Relaxed structures from a DFT study of interstitial F at the Σ3 (112)[1-10] symmetric tilt grain boundary in fluorite CoSi2

They can include metastable forms and reference structures, such as a clean host or a free molecule. Learned potentials proposed many of the starting structures, and made any amorphous part.

A periodic cell (Co66FSi132), relaxed in r2SCAN with the first 27 atoms held:
199
Lattice="11.276 0 0 0 9.2068 0 0 0 24.1439" pbc="T T T"
Si 0.94 2.665 0.966
Si 4.698 2.665 0.966
Si 8.457 2.665 0.966
Co 0.94 4.941 1.145
Co 4.698 4.941 1.145
Co 8.457 4.941 1.145
Si 0.94 7.253 1.174
Si 4.698 7.253 1.174
Si 8.457 7.253 1.174
Si 0.94 2.049 22.768
Si 4.698 2.049 22.768
Si 8.457 2.049 22.768
Si 0.94 6.707 22.861
Si 4.698 6.707 22.861
Si 8.457 6.707 22.861
Co 0.94 4.336 22.952
Co 4.698 4.336 22.952
Co 8.457 4.336 22.952
Si 2.819 5.311 23.992
Si 6.578 5.311 23.992
Si 10.336 5.311 23.992
Co 2.819 7.699 24.004
Co 6.578 7.699 24.004
Co 10.336 7.699 24.004
Si 2.819 0.884 24.141
Si 6.578 0.884 24.141
Si 10.336 0.884 24.141
Co 6.575 1.85 2.004
Co 2.819 1.851 2.003
Co 10.338 1.85 2.004
Si 2.818 8.723 2.094
Si 6.576 8.721 2.093
Si 10.336 8.722 2.093
Si 2.819 4.174 2.208
Si 6.578 4.173 2.206
Si 10.337 4.173 2.206
Si 0.941 1.13 3.2
Si 4.695 1.13 3.2
Si 8.456 1.132 3.194
Co 0.939 8.052 3.249
Co 4.696 8.052 3.249
Co 8.456 8.053 3.246
Si 0.94 5.716 3.267
Si 4.697 5.716 3.267
Si 8.457 5.715 3.266
Si 2.819 2.622 4.258
Si 6.573 2.62 4.259
Si 10.341 2.62 4.259
Co 2.819 4.938 4.345
Co 6.577 4.936 4.34
Co 10.337 4.937 4.341
Si 2.817 7.248 4.347
Si 6.576 7.249 4.345
Si 10.334 7.25 4.345
Co 0.949 1.875 5.368
Co 4.689 1.874 5.368
Co 8.457 1.879 5.359
Si 0.94 4.171 5.415
Si 4.698 4.17 5.414
Si 8.457 4.182 5.412
Si 0.941 8.779 5.423
Si 4.699 8.779 5.423
Si 8.458 8.783 5.415
Si 2.819 1.109 6.491
Si 6.572 1.113 6.454
Si 10.341 1.113 6.454
Si 2.818 5.708 6.51
Si 6.574 5.715 6.5
Si 10.339 5.716 6.5
Co 2.819 8.013 6.518
Co 6.584 8.015 6.515
Co 10.331 8.016 6.515
Si 8.454 2.66 7.524
Si 0.958 2.625 7.563
Si 4.675 2.625 7.563
Co 0.935 4.936 7.584
Co 4.702 4.935 7.584
Co 8.457 4.971 7.585
Si 0.937 7.242 7.589
Si 4.7 7.242 7.589
Si 8.457 7.272 7.621
Co 6.561 1.882 8.629
Co 10.347 1.882 8.628
Si 2.818 4.146 8.645
Co 2.817 1.842 8.708
Si 6.586 4.173 8.654
Si 10.327 4.173 8.655
Si 2.817 8.768 8.672
Si 6.561 8.785 8.655
Si 10.348 8.785 8.655
Si 8.454 1.132 9.596
Si 0.895 5.636 9.729
Si 4.738 5.636 9.728
Si 8.455 5.707 9.717
Si 0.922 1.089 9.795
Si 4.711 1.089 9.797
Co 0.921 7.988 9.812
Co 4.712 7.988 9.811
Co 8.454 8.098 9.872
Si 2.817 7.073 10.588
Si 6.579 7.17 10.713
Si 10.33 7.17 10.713
Si 6.607 2.537 10.79
Si 10.301 2.538 10.789
Co 2.816 4.872 10.822
Si 2.815 2.548 10.864
Co 6.651 4.893 10.862
Co 10.259 4.892 10.862
Si 0.936 4.082 11.788
Si 4.699 4.086 11.783
Co 8.456 1.362 11.895
Co 0.811 1.81 12.046
Co 4.816 1.816 12.048
Si 8.455 3.802 11.975
Si 1.06 8.469 12.005
Si 4.573 8.467 12.005
Si 8.454 8.247 12.109
F 2.815 9.144 12.074
Si 2.816 6.511 12.992
Si 6.575 6.478 13.036
Si 10.333 6.48 13.037
Co 6.51 4.176 13.187
Co 10.399 4.179 13.188
Co 2.821 4.262 13.186
Si 6.713 1.903 13.274
Si 10.195 1.906 13.276
Si 2.812 2.008 13.305
Co 0.937 7.393 14.008
Co 4.696 7.393 14.008
Co 8.453 7.274 14.092
Si 8.454 0.387 14.215
Si 0.9 0.517 14.177
Si 4.73 0.517 14.177
Si 8.454 4.974 14.251
Si 0.957 5.067 14.261
Si 4.68 5.068 14.263
Si 2.817 8.083 15.225
Si 6.566 8.05 15.248
Si 10.343 8.051 15.248
Co 6.599 1.132 15.346
Co 10.309 1.133 15.347
Co 2.815 1.153 15.33
Si 2.817 3.503 15.335
Si 6.577 3.474 15.346
Si 10.333 3.475 15.346
Si 0.937 6.594 16.292
Si 4.699 6.594 16.293
Si 8.456 6.558 16.332
Si 8.454 1.947 16.448
Si 0.93 1.954 16.422
Si 4.703 1.954 16.422
Co 0.939 4.275 16.395
Co 4.696 4.274 16.396
Co 8.455 4.254 16.403
Co 2.818 7.326 17.395
Co 6.572 7.321 17.418
Co 10.339 7.321 17.418
Si 2.818 0.425 17.493
Si 6.58 0.415 17.511
Si 10.332 0.416 17.512
Si 2.817 5.025 17.486
Si 6.577 5.017 17.485
Si 10.333 5.017 17.485
Si 0.944 8.092 18.509
Si 4.691 8.093 18.509
Si 8.455 8.087 18.514
Co 0.937 1.192 18.593
Co 4.698 1.192 18.593
Co 8.455 1.187 18.611
Si 0.938 3.495 18.566
Si 4.698 3.495 18.567
Si 8.456 3.491 18.575
Si 2.819 6.557 19.586
Si 6.577 6.55 19.596
Si 10.338 6.55 19.596
Si 2.817 1.958 19.678
Si 6.575 1.954 19.687
Si 10.336 1.954 19.687
Co 6.575 4.245 19.671
Co 10.337 4.245 19.67
Co 2.818 4.25 19.665
Si 0.942 0.425 20.729
Si 4.699 0.426 20.729
Si 8.458 0.421 20.738
Si 0.94 5.032 20.735
Si 4.697 5.032 20.735
Si 8.457 5.028 20.735
Co 0.943 7.323 20.68
Co 4.698 7.324 20.68
Co 8.459 7.319 20.684
Si 2.821 8.098 21.715
Si 6.578 8.095 21.714
Si 10.34 8.095 21.714
Si 2.82 3.572 21.829
Si 6.577 3.57 21.833
Si 10.337 3.57 21.833
Co 2.82 1.173 21.909
Co 6.577 1.169 21.914
Co 10.338 1.169 21.914

A periodic cell (Co66FSi132), relaxed in r2SCAN with the first 27 atoms held:
199
Lattice="11.276 0 0 0 9.2068 0 0 0 24.1439" pbc="T T T"
Si 0.94 2.665 0.966
Si 4.698 2.665 0.966
Si 8.457 2.665 0.966
Co 0.94 4.941 1.145
Co 4.698 4.941 1.145
Co 8.457 4.941 1.145
Si 0.94 7.253 1.174
Si 4.698 7.253 1.174
Si 8.457 7.253 1.174
Si 0.94 2.049 22.768
Si 4.698 2.049 22.768
Si 8.457 2.049 22.768
Si 0.94 6.707 22.861
Si 4.698 6.707 22.861
Si 8.457 6.707 22.861
Co 0.94 4.336 22.952
Co 4.698 4.336 22.952
Co 8.457 4.336 22.952
Si 2.819 5.311 23.992
Si 6.578 5.311 23.992
Si 10.336 5.311 23.992
Co 2.819 7.699 24.004
Co 6.578 7.699 24.004
Co 10.336 7.699 24.004
Si 2.819 0.884 24.141
Si 6.578 0.884 24.141
Si 10.336 0.884 24.141
Co 2.817 1.849 2.004
Co 6.579 1.85 2.004
Co 10.336 1.851 2.003
Si 2.818 8.721 2.093
Si 6.577 8.722 2.093
Si 10.335 8.723 2.093
Si 2.819 4.173 2.206
Si 6.578 4.173 2.206
Si 10.337 4.174 2.208
Si 0.936 1.129 3.2
Si 4.697 1.132 3.194
Si 8.458 1.13 3.2
Co 0.938 8.051 3.249
Co 4.697 8.052 3.246
Co 8.456 8.052 3.249
Si 0.939 5.715 3.267
Si 4.698 5.715 3.266
Si 8.457 5.715 3.267
Si 2.814 2.619 4.259
Si 6.582 2.62 4.259
Si 10.336 2.621 4.258
Co 2.818 4.936 4.34
Co 6.579 4.936 4.341
Co 10.336 4.938 4.344
Si 2.818 7.249 4.345
Si 6.576 7.25 4.345
Si 10.335 7.248 4.347
Co 0.931 1.874 5.368
Co 4.699 1.879 5.359
Co 8.467 1.875 5.368
Si 0.94 4.17 5.414
Si 4.699 4.181 5.412
Si 8.457 4.171 5.415
Si 0.94 8.778 5.423
Si 4.699 8.783 5.415
Si 8.458 8.779 5.423
Si 2.813 1.113 6.454
Si 6.583 1.113 6.454
Si 10.336 1.109 6.491
Si 2.816 5.715 6.5
Si 6.581 5.715 6.5
Si 10.336 5.708 6.51
Co 2.826 8.015 6.515
Co 6.572 8.016 6.515
Co 10.336 8.012 6.518
Si 4.696 2.66 7.524
Si 0.916 2.625 7.563
Si 8.475 2.625 7.563
Co 0.944 4.935 7.583
Co 8.453 4.935 7.585
Co 4.699 4.97 7.585
Si 0.942 7.241 7.589
Si 8.454 7.241 7.589
Si 4.698 7.272 7.621
Co 2.803 1.881 8.629
Co 6.589 1.882 8.628
Si 10.336 4.146 8.645
Co 10.334 1.841 8.707
Si 2.828 4.173 8.654
Si 6.569 4.173 8.655
Si 2.803 8.785 8.655
Si 6.59 8.784 8.655
Si 10.334 8.768 8.672
Si 4.696 1.131 9.597
Si 0.979 5.636 9.727
Si 8.413 5.635 9.729
Si 4.697 5.706 9.717
Si 0.953 1.089 9.798
Si 8.44 1.089 9.795
Co 0.954 7.988 9.811
Co 8.439 7.988 9.811
Co 4.696 8.097 9.872
Si 10.334 7.072 10.588
Si 2.821 7.17 10.713
Si 6.572 7.17 10.713
Si 2.849 2.536 10.79
Si 6.543 2.538 10.789
Co 10.333 4.871 10.823
Si 10.332 2.548 10.864
Co 2.892 4.892 10.861
Co 6.501 4.892 10.862
Si 0.942 4.087 11.782
Si 8.454 4.08 11.789
Co 4.697 1.363 11.895
Co 1.056 1.817 12.048
Co 8.327 1.808 12.047
Si 4.697 3.802 11.975
Si 0.813 8.466 12.005
Si 8.577 8.471 12.005
Si 4.695 8.248 12.109
F 10.333 9.143 12.073
Si 2.817 6.478 13.036
Si 6.575 6.479 13.037
Si 10.334 6.512 12.992
Co 2.752 4.176 13.187
Co 6.642 4.178 13.188
Co 10.343 4.262 13.186
Si 2.954 1.903 13.274
Si 6.436 1.905 13.276
Si 10.328 2.008 13.305
Co 0.939 7.392 14.009
Co 8.455 7.393 14.007
Co 4.696 7.274 14.092
Si 4.696 0.386 14.216
Si 0.972 0.517 14.176
Si 8.417 0.517 14.177
Si 4.696 4.973 14.251
Si 0.923 5.068 14.264
Si 8.476 5.067 14.26
Si 2.808 8.05 15.248
Si 6.585 8.051 15.247
Si 10.335 8.083 15.225
Co 2.84 1.133 15.346
Co 6.551 1.133 15.348
Co 10.333 1.153 15.33
Si 2.819 3.474 15.346
Si 6.575 3.474 15.346
Si 10.335 3.503 15.335
Si 0.941 6.593 16.294
Si 4.697 6.558 16.332
Si 8.454 6.594 16.292
Si 4.696 1.947 16.448
Si 0.945 1.954 16.422
Si 8.448 1.954 16.423
Co 0.938 4.274 16.396
Co 4.697 4.254 16.402
Co 8.457 4.275 16.394
Co 2.814 7.321 17.418
Co 6.581 7.321 17.417
Co 10.335 7.326 17.395
Si 2.822 0.415 17.511
Si 6.574 0.416 17.512
Si 10.336 0.425 17.493
Si 2.819 5.017 17.485
Si 6.575 5.017 17.485
Si 10.335 5.025 17.486
Si 0.933 8.092 18.509
Si 4.697 8.087 18.514
Si 8.461 8.092 18.509
Co 0.939 1.191 18.593
Co 4.697 1.187 18.611
Co 8.455 1.192 18.594
Si 0.94 3.495 18.567
Si 4.697 3.491 18.575
Si 8.456 3.495 18.566
Si 2.819 6.55 19.596
Si 6.579 6.55 19.596
Si 10.336 6.557 19.586
Si 2.816 1.954 19.687
Si 6.578 1.954 19.687
Si 10.335 1.958 19.678
Co 2.817 4.245 19.671
Co 6.579 4.245 19.67
Co 10.335 4.25 19.665
Si 0.94 0.426 20.729
Si 4.699 0.421 20.738
Si 8.459 0.425 20.729
Si 0.939 5.032 20.735
Si 4.698 5.028 20.735
Si 8.457 5.032 20.735
Co 0.939 7.324 20.68
Co 4.7 7.319 20.684
Co 8.46 7.324 20.68
Si 2.82 8.095 21.714
Si 6.581 8.095 21.714
Si 10.338 8.098 21.715
Si 2.819 3.57 21.833
Si 6.578 3.57 21.833
Si 10.337 3.572 21.829
Co 2.819 1.169 21.914
Co 6.579 1.169 21.914
Co 10.337 1.173 21.909

A periodic cell (Co66FSi132), relaxed in r2SCAN with the first 27 atoms held:
199
Lattice="11.276 0 0 0 9.2068 0 0 0 24.1439" pbc="T T T"
Si 0.94 2.665 0.966
Si 4.698 2.665 0.966
Si 8.457 2.665 0.966
Co 0.94 4.941 1.145
Co 4.698 4.941 1.145
Co 8.457 4.941 1.145
Si 0.94 7.253 1.174
Si 4.698 7.253 1.174
Si 8.457 7.253 1.174
Si 0.94 2.049 22.768
Si 4.698 2.049 22.768
Si 8.457 2.049 22.768
Si 0.94 6.707 22.861
Si 4.698 6.707 22.861
Si 8.457 6.707 22.861
Co 0.94 4.336 22.952
Co 4.698 4.336 22.952
Co 8.457 4.336 22.952
Si 2.819 5.311 23.992
Si 6.578 5.311 23.992
Si 10.336 5.311 23.992
Co 2.819 7.699 24.004
Co 6.578 7.699 24.004
Co 10.336 7.699 24.004
Si 2.819 0.884 24.141
Si 6.578 0.884 24.141
Si 10.336 0.884 24.141
Co 2.819 1.856 1.995
Co 6.578 1.854 1.996
Co 10.337 1.856 1.996
Si 2.817 8.728 2.089
Si 6.577 8.727 2.089
Si 10.336 8.727 2.089
Si 2.819 4.183 2.204
Si 6.578 4.18 2.198
Si 10.337 4.184 2.205
Si 0.94 1.143 3.183
Si 4.697 1.139 3.18
Si 8.458 1.14 3.181
Co 0.938 8.062 3.243
Co 4.696 8.062 3.241
Co 8.457 8.062 3.241
Si 0.94 5.729 3.26
Si 4.695 5.728 3.26
Si 8.46 5.728 3.261
Si 2.818 2.642 4.238
Si 6.577 2.641 4.237
Si 10.337 2.643 4.239
Co 2.816 4.957 4.34
Co 6.577 4.955 4.328
Co 10.341 4.958 4.341
Si 2.819 7.269 4.344
Si 6.576 7.266 4.339
Si 10.334 7.269 4.345
Co 0.941 1.908 5.342
Co 4.698 1.904 5.334
Co 8.458 1.905 5.335
Si 0.941 4.211 5.42
Si 4.701 4.205 5.405
Si 8.456 4.206 5.404
Si 0.939 8.817 5.393
Si 4.699 8.805 5.403
Si 8.453 8.806 5.403
Si 2.822 1.141 6.421
Si 6.578 1.133 6.416
Si 10.333 1.142 6.423
Si 2.827 5.735 6.49
Si 6.574 5.744 6.48
Si 10.327 5.738 6.494
Co 2.824 8.047 6.515
Co 6.575 8.041 6.508
Co 10.327 8.049 6.517
Si 0.937 2.689 7.505
Si 4.698 2.685 7.499
Si 8.457 2.692 7.502
Si 0.933 7.332 7.526
Co 0.938 4.996 7.62
Co 4.711 4.995 7.583
Co 8.439 4.998 7.577
Si 4.703 7.285 7.606
Si 8.447 7.287 7.606
Co 2.816 1.909 8.589
Co 6.577 1.908 8.573
Co 10.338 1.915 8.589
Si 6.574 8.804 8.639
Si 2.863 4.193 8.652
Si 6.578 4.191 8.655
Si 10.296 4.216 8.659
Si 2.827 8.806 8.657
Si 10.325 8.806 8.658
Si 1.103 5.883 9.545
Si 0.936 1.137 9.572
Si 4.704 1.133 9.597
Si 8.45 1.134 9.595
Si 4.753 5.664 9.736
Si 8.406 5.665 9.732
Co 0.935 8.06 9.903
Co 4.715 8.078 9.859
Co 8.434 8.083 9.854
Si 6.575 2.493 10.747
Si 2.881 7.195 10.736
Si 6.579 7.163 10.717
Si 10.274 7.164 10.701
Si 2.867 2.483 10.783
Si 10.274 2.47 10.786
Co 10.1 4.845 10.916
Co 3.021 4.873 10.889
Co 6.572 4.863 10.902
F 0.868 5.005 11.005
Co 0.935 1.297 11.856
Co 4.725 1.438 11.898
Co 8.422 1.426 11.899
Si 4.745 3.798 11.995
Si 8.407 3.79 12.002
Si 0.93 8.182 12.131
Si 4.738 8.294 12.105
Si 8.439 8.28 12.101
Si 0.938 3.37 12.475
Si 10.293 6.444 13.052
Si 2.842 6.45 13.059
Si 6.574 6.521 13.054
Si 2.852 1.843 13.221
Si 10.295 1.839 13.223
Si 6.574 1.956 13.243
Co 2.836 4.165 13.233
Co 10.318 4.153 13.256
Co 6.576 4.279 13.267
Co 0.931 7.264 14.107
Co 4.693 7.327 14.097
Co 8.452 7.323 14.1
Si 0.934 0.392 14.194
Si 4.717 0.446 14.189
Si 8.427 0.441 14.186
Si 0.937 4.996 14.312
Si 4.695 5.003 14.316
Si 8.455 5.001 14.321
Co 2.816 1.102 15.313
Co 6.573 1.141 15.325
Co 10.329 1.098 15.315
Si 2.812 8.023 15.277
Si 10.333 8.021 15.28
Si 6.574 8.052 15.285
Si 2.827 3.435 15.373
Si 10.322 3.429 15.387
Si 6.574 3.467 15.371
Si 4.697 6.552 16.349
Si 0.936 1.906 16.418
Si 4.69 1.924 16.429
Si 8.456 1.921 16.43
Co 0.939 4.216 16.43
Co 4.692 4.237 16.446
Si 0.936 6.533 16.361
Si 8.45 6.551 16.352
Co 8.455 4.235 16.451
Co 2.815 7.295 17.439
Co 6.574 7.304 17.442
Co 10.334 7.294 17.442
Si 2.817 0.394 17.494
Si 6.575 0.402 17.495
Si 10.333 0.392 17.496
Si 2.811 4.994 17.508
Si 6.573 5.001 17.512
Si 10.34 4.993 17.508
Si 0.937 8.073 18.522
Si 4.693 8.075 18.523
Si 8.456 8.074 18.523
Co 0.937 1.166 18.594
Co 4.693 1.168 18.598
Co 8.456 1.168 18.599
Si 0.938 3.464 18.597
Si 4.697 3.467 18.601
Si 8.454 3.466 18.605
Si 2.818 6.532 19.614
Si 6.577 6.534 19.615
Si 10.336 6.531 19.616
Si 2.814 1.936 19.685
Si 6.574 1.936 19.684
Si 10.336 1.935 19.686
Co 2.816 4.227 19.685
Co 6.576 4.228 19.688
Co 10.336 4.227 19.685
Si 0.94 0.415 20.735
Si 4.698 0.415 20.736
Si 8.458 0.415 20.737
Si 0.939 5.021 20.742
Si 4.696 5.021 20.742
Si 8.456 5.021 20.742
Co 0.94 7.314 20.691
Co 4.698 7.314 20.691
Co 8.458 7.314 20.691
Si 2.82 8.092 21.718
Si 6.579 8.093 21.718
Si 10.337 8.092 21.718
Si 2.819 3.563 21.843
Si 6.578 3.563 21.845
Si 10.337 3.563 21.844
Co 2.819 1.165 21.914
Co 6.577 1.165 21.914
Co 10.337 1.165 21.914

A slab (Co66FSi132), relaxed in r2SCAN with the first 27 atoms held:
199
Lattice="11.276 0 0 0 9.2068 0 0 0 36.63" pbc="T T F"
Si 0.942 2.056 15.955
Si 4.701 2.056 15.955
Si 8.459 2.056 15.955
Co 0.942 4.343 16.138
Co 4.701 4.343 16.138
Co 8.459 4.343 16.138
Si 0.942 6.712 16.061
Si 4.701 6.712 16.061
Si 8.459 6.712 16.061
Si 2.821 5.323 17.182
Si 6.58 5.323 17.182
Si 10.339 5.323 17.182
Co 2.821 7.716 17.198
Co 6.58 7.716 17.198
Co 10.339 7.716 17.198
Si 2.821 0.9 17.333
Si 6.58 0.9 17.333
Si 10.339 0.9 17.333
Si 0.942 2.677 18.299
Si 4.701 2.677 18.299
Si 8.459 2.677 18.299
Co 0.942 4.953 18.475
Co 4.701 4.953 18.475
Co 8.459 4.953 18.475
Si 0.942 7.269 18.515
Si 4.701 7.269 18.515
Si 8.459 7.269 18.515
Co 2.831 4.14 6.496
Co 6.59 4.14 6.496
Co 10.348 4.14 6.496
Si 2.828 6.375 6.549
Si 6.587 6.375 6.549
Si 10.345 6.375 6.549
Si 0.951 4.947 7.436
Si 4.709 4.947 7.436
Si 8.468 4.947 7.436
Co 0.949 7.261 7.412
Co 4.707 7.261 7.413
Co 8.466 7.261 7.412
Si 0.946 0.346 7.507
Si 4.704 0.346 7.507
Si 8.463 0.346 7.507
Co 2.826 1.194 8.455
Co 6.585 1.194 8.455
Co 10.343 1.194 8.455
Si 2.828 8.094 8.473
Si 6.587 8.094 8.473
Si 10.345 8.094 8.473
Si 2.823 3.445 8.588
Si 6.582 3.445 8.588
Si 10.34 3.445 8.588
Si 0.947 1.935 9.59
Si 4.705 1.935 9.59
Si 8.464 1.935 9.59
Co 0.945 4.243 9.636
Co 4.704 4.243 9.636
Co 8.463 4.243 9.636
Si 0.945 6.535 9.575
Si 4.704 6.535 9.575
Si 8.462 6.535 9.575
Si 2.824 0.433 10.634
Si 6.583 0.433 10.634
Si 10.341 0.433 10.634
Co 2.825 7.326 10.638
Co 6.584 7.326 10.638
Co 10.342 7.326 10.638
Si 2.826 5.024 10.681
Si 6.584 5.024 10.681
Si 10.343 5.024 10.681
Si 0.946 8.099 11.716
Si 4.704 8.098 11.716
Si 8.463 8.099 11.716
Co 0.945 1.179 11.765
Co 4.703 1.179 11.765
Co 8.462 1.179 11.765
Si 0.942 3.474 11.793
Si 4.7 3.474 11.793
Si 8.459 3.474 11.793
Si 2.821 6.551 12.812
Si 6.579 6.551 12.812
Si 10.338 6.551 12.812
Si 2.824 1.943 12.859
Si 6.582 1.943 12.858
Si 10.341 1.944 12.858
Co 2.822 4.245 12.864
Co 6.58 4.245 12.864
Co 10.339 4.245 12.864
Si 0.942 0.433 13.914
Si 4.7 0.433 13.914
Si 8.459 0.433 13.914
Si 0.943 5.035 13.927
Si 4.702 5.035 13.927
Si 8.46 5.035 13.927
Co 0.942 7.328 13.887
Co 4.7 7.328 13.887
Co 8.459 7.328 13.887
Si 2.822 8.107 14.909
Si 6.581 8.107 14.909
Si 10.339 8.107 14.909
Si 2.821 3.574 15.026
Si 6.58 3.574 15.026
Si 10.338 3.574 15.026
Co 2.822 1.181 15.097
Co 6.58 1.181 15.096
Co 10.339 1.181 15.096
Co 2.822 1.87 19.335
Co 6.58 1.869 19.336
Co 10.338 1.868 19.336
Si 2.822 8.741 19.431
Si 6.579 8.74 19.431
Si 10.339 8.739 19.432
Si 2.821 4.193 19.543
Si 6.579 4.193 19.542
Si 10.338 4.191 19.54
Si 0.943 1.145 20.526
Si 4.701 1.148 20.528
Si 8.458 1.145 20.526
Si 0.943 5.732 20.593
Si 4.701 5.734 20.595
Si 8.458 5.732 20.593
Co 0.945 8.068 20.587
Co 4.7 8.07 20.59
Co 8.456 8.068 20.587
Si 2.824 2.645 21.591
Si 6.58 2.644 21.591
Si 10.34 2.641 21.591
Co 2.823 4.964 21.678
Co 6.577 4.963 21.677
Co 10.338 4.958 21.673
Si 2.823 7.27 21.69
Si 6.577 7.269 21.689
Si 10.338 7.263 21.67
Co 0.946 1.896 22.684
Co 4.701 1.9 22.688
Co 8.456 1.895 22.684
Si 0.942 4.189 22.741
Si 8.456 4.189 22.741
Si 4.699 4.196 22.753
Si 0.954 8.804 22.758
Si 4.702 8.808 22.762
Si 8.451 8.803 22.757
Si 2.823 1.138 23.798
Si 6.576 1.137 23.797
Si 10.338 1.136 23.786
Si 2.828 5.733 23.845
Si 6.578 5.731 23.844
Si 10.341 5.729 23.838
Co 10.339 8.038 23.824
Co 2.834 8.041 23.862
Co 6.568 8.04 23.861
Si 0.952 2.651 24.874
Si 4.703 2.657 24.882
Si 8.455 2.65 24.874
Co 0.949 4.945 24.907
Co 8.458 4.944 24.907
Co 4.703 4.958 24.926
Si 0.94 7.248 24.898
Si 8.462 7.247 24.895
Si 4.701 7.263 24.967
Co 2.83 1.877 25.979
Co 6.575 1.877 25.978
Co 10.341 1.893 25.96
Si 2.824 4.186 26.003
Si 6.582 4.185 26.003
Si 10.341 4.199 25.999
Si 2.845 8.777 26.036
Si 6.559 8.777 26.034
Si 10.341 8.799 25.988
Si 0.937 1.132 27.044
Si 8.466 1.131 27.043
Si 4.702 1.124 27.067
Si 0.952 5.714 27.054
Si 4.705 5.692 27.085
Si 8.457 5.714 27.053
Co 0.928 8.02 27.067
Co 8.473 8.019 27.062
Co 4.701 8.006 27.23
Si 2.84 2.653 28.143
Si 6.57 2.651 28.143
Si 10.342 2.684 28.118
Co 2.824 4.952 28.176
Co 6.587 4.951 28.176
Co 10.342 5 28.173
Si 2.779 7.202 28.156
Si 6.623 7.201 28.156
Si 10.336 7.238 28.178
Si 0.936 4.132 29.126
Si 4.704 4.089 29.145
Si 8.473 4.129 29.126
Si 1.012 8.828 29.144
Si 8.4 8.825 29.141
Co 0.931 1.876 29.222
Co 8.479 1.871 29.222
Co 4.705 1.766 29.287
Si 4.709 8.748 29.32
Si 10.345 1.052 30.075
Si 2.777 1.161 30.147
Si 6.634 1.159 30.147
F 4.702 7.833 30.648
